Relaxed surfaces of Mn12Ge5 (I4/m)

Miller indices refer to the conventional cell with roughly a = 9.5 Å, c = 5.6 Å. A slab's termination, or an adsorbate's site, needn't be the most stable one. Unless it was free, the lattice is the bulk crystal's, which may come from another functional.

A (110) slab (20 Ge and 48 Mn atoms, net moment 58.2 μB), relaxed in r2SCAN with the first 24 atoms held:
68
Lattice="7.3949 0 0 2.9596 10.5605 0 0 0 26.782" pbc="T T F"
Ge 1.382 3.686 11.505
Ge 6.559 8.966 11.505
Mn 2.62 1.101 11.858
Mn 7.798 6.381 11.858
Mn 7.33 1.514 12.059
Mn 6.213 4.174 12.059
Mn 5.112 6.794 12.059
Mn 3.995 9.454 12.059
Ge 4.882 2.05 12.683
Ge 2.664 7.331 12.683
Mn 3.448 4.554 12.824
Mn 8.625 9.834 12.824
Mn 8.016 3.366 13.958
Mn 5.798 8.647 13.958
Ge 1.404 0.59 14.099
Ge 6.581 5.87 14.099
Mn 6.351 1.126 14.723
Mn 5.251 3.747 14.723
Mn 4.134 6.406 14.723
Mn 3.033 9.027 14.723
Mn 3.666 1.54 14.924
Mn 8.843 6.82 14.924
Ge 2.687 4.234 15.277
Ge 7.864 9.515 15.277
Mn 1.698 0.673 7.208
Ge 5.526 8.494 7.22
Mn 6.373 1.006 7.313
Ge 7.753 3.247 7.33
Mn 6.733 5.785 7.333
Mn 3.035 9.046 7.762
Mn 4.148 6.552 8.009
Mn 7.764 9.482 8.14
Mn 2.746 4.122 8.293
Ge 9.006 6.882 8.27
Ge 3.928 1.601 8.383
Mn 6.096 2.808 9.313
Mn 1.436 2.104 9.443
Mn 7.826 4.883 9.492
Mn 6.577 7.42 9.453
Mn 5.418 10.045 9.451
Ge 7.332 0.102 9.845
Ge 5.236 5.2 9.869
Mn 4.908 0.528 10.534
Mn 2.776 5.825 10.528
Mn 9.035 8.462 10.456
Mn 3.754 3.149 10.6
Mn 7.584 4.731 16.236
Mn 6.526 7.42 16.163
Mn 5.488 10.043 16.188
Mn 1.248 2.049 16.309
Ge 4.046 7.843 16.905
Ge 6.237 2.739 17.059
Mn 3.707 3.061 17.317
Mn 2.44 5.712 17.317
Mn 8.8 8.268 17.287
Mn 4.978 0.509 17.389
Mn 5.122 5.497 17.381
Mn 3.302 10.12 17.745
Ge 2.358 0.978 18.443
Ge 7.486 6.259 18.358
Mn 6.475 8.951 18.453
Mn 1.383 3.636 18.633
Mn 2.802 7.36 19.297
Mn 7.179 1.566 19.402
Ge 3.686 4.73 19.426
Mn 6.243 4.166 19.496
Ge 8.857 9.791 19.492
Mn 4.485 2.039 19.6

A (112) slab (25 Ge and 60 Mn atoms, net moment 68.8 μB), relaxed in r2SCAN:
85
Lattice="7.3949 0 0 0 13.636 0 0 0 27.0927" pbc="T T F"
Ge 7.279 5.389 7.308
Mn 3.361 2.178 7.405
Mn 6.035 3.202 7.804
Mn 4.888 6.102 7.826
Ge 0.986 9.218 7.75
Mn 2.097 6.765 8.037
Mn 4.938 0.088 8.18
Ge 2.375 13.573 8.164
Mn 0.012 0.621 8.732
Ge 3.465 4.257 8.818
Mn 6.988 7.403 8.798
Mn 1.218 11.448 9.024
Ge 4.658 8.338 9.17
Mn 4.025 10.867 9.225
Mn 1.011 4.611 9.449
Mn 4.68 2.144 9.847
Mn 2.118 2.08 9.859
Mn 2.211 8.931 9.857
Ge 6.188 12.19 9.859
Mn 5.741 4.886 10.073
Mn 6.795 9.666 10.182
Ge 7.085 2.639 10.357
Mn 3.553 6.379 10.414
Mn 3.579 13.154 10.469
Ge 1.065 6.833 10.821
Mn 1.075 13.513 10.936
Mn 5.998 7.379 11.404
Mn 5.94 0.495 11.474
Ge 2.411 11.012 11.462
Mn 2.952 3.985 11.582
Mn 0.135 4.771 12.049
Ge 3.535 1.531 12.085
Mn 3.709 8.735 12.085
Mn 0.024 11.5 12.131
Mn 1.042 8.892 12.424
Mn 4.735 11.697 12.398
Mn 1.061 2.092 12.46
Ge 4.908 5.348 12.55
Mn 5.665 2.891 12.712
Mn 2.454 6.292 12.962
Ge 5.98 9.511 12.951
Mn 2.467 13.089 13.081
Ge 0 0 13.546
Mn 4.928 0.547 14.012
Ge 1.415 4.125 14.142
Mn 4.941 7.344 14.13
Mn 1.73 10.745 14.381
Ge 2.487 8.288 14.542
Mn 6.334 11.544 14.632
Mn 2.66 1.939 14.695
Mn 6.353 4.744 14.669
Mn 7.37 2.136 14.962
Mn 3.686 4.901 15.008
Mn 7.26 8.865 15.044
Ge 3.86 12.105 15.007
Mn 4.443 9.651 15.511
Ge 4.984 2.624 15.631
Mn 1.455 13.141 15.619
Mn 1.397 6.257 15.688
Mn 6.32 0.123 16.157
Ge 6.33 6.803 16.272
Mn 3.816 0.482 16.624
Mn 3.842 7.257 16.679
Ge 0.31 10.997 16.735
Mn 0.6 3.97 16.911
Mn 1.654 8.751 17.02
Ge 1.206 1.446 17.234
Mn 5.183 4.705 17.236
Mn 2.715 11.492 17.245
Mn 5.277 11.556 17.233
Mn 6.384 9.025 17.644
Mn 3.37 2.769 17.868
Ge 2.737 5.298 17.923
Mn 6.177 2.188 18.069
Mn 0.407 6.233 18.295
Ge 3.93 9.379 18.275
Mn 7.383 13.015 18.36
Ge 5.02 0.063 18.929
Mn 2.457 13.548 18.913
Mn 5.297 6.871 19.056
Ge 6.409 4.418 19.342
Mn 2.507 7.534 19.267
Mn 1.36 10.434 19.289
Mn 4.034 11.458 19.688
Ge 0.116 8.247 19.785

A (301) slab (20 Ge and 48 Mn atoms, net moment 62 μB), relaxed in r2SCAN:
68
Lattice="9.6421 0 0 4.8211 9.8509 0 0 0 25.0949" pbc="T T F"
Ge 5.61 4.011 7.176
Mn 7.804 5.193 7.322
Mn 10.755 5.207 7.746
Mn 7.212 1.873 7.849
Ge 12.668 6.925 7.775
Ge 9.922 9.717 8.125
Mn 10.066 0.999 8.232
Mn 5.588 6.523 8.292
Mn 7.922 8.041 8.452
Mn 4.506 2.239 8.607
Mn 3.72 4.761 8.806
Ge 1.981 2.892 8.895
Mn 9.132 3.455 8.912
Mn 12.672 9.292 8.865
Mn 10.753 7.616 9.351
Mn 6.549 4.016 9.582
Ge 8.822 5.913 9.614
Ge 5.635 8.855 9.782
Mn 2.915 0.552 9.95
Mn 3.74 7.055 10.341
Ge 7.857 1.961 10.503
Mn 11.126 5.148 10.532
Mn 5.772 0.412 10.556
Mn 6.688 6.702 10.834
Mn 10.417 1.803 11.081
Mn 3.197 3.064 11.234
Ge 4.874 4.964 11.202
Mn 8.985 8.17 11.311
Mn 13.365 9.575 11.555
Mn 8.163 4.52 11.771
Ge 11.495 7.824 11.881
Mn 5.915 2.752 12.095
Mn 6.632 9.189 12.27
Ge 3.927 0.903 12.39
Ge 10.537 3.954 12.705
Mn 3.01 5.518 12.825
Mn 8.548 2.105 12.999
Ge 7.789 6.884 13.214
Mn 6.3 0.337 13.324
Mn 5.919 5.133 13.54
Mn 10.3 6.537 13.784
Mn 1.624 1.793 13.861
Ge 4.768 9.743 13.893
Mn 4.046 3.053 14.014
Mn 12.596 8.006 14.261
Mn 8.691 4.444 14.539
Ge 6.606 2.896 14.591
Mn 8.158 9.56 14.563
Mn 5.902 7.653 14.754
Mn 11.549 4.304 15.145
Ge 4.007 5.852 15.313
Mn 7.914 0.841 15.513
Ge 10.462 8.795 15.481
Mn 8.531 7.091 15.744
Mn 5.331 1.402 16.183
Ge 2.84 1.965 16.2
Mn 6.612 5.415 16.23
Mn 1.102 0.096 16.289
Mn 9.957 2.617 16.487
Mn 11.362 6.666 16.643
Mn 4.054 8.184 16.803
Mn 4.397 3.858 16.863
Ge 9.363 4.99 16.97
Mn 7.251 2.983 17.245
Ge 6.616 7.782 17.32
Mn 8.529 9.5 17.349
Mn 11.481 9.515 17.773
Ge 8.853 0.845 17.919
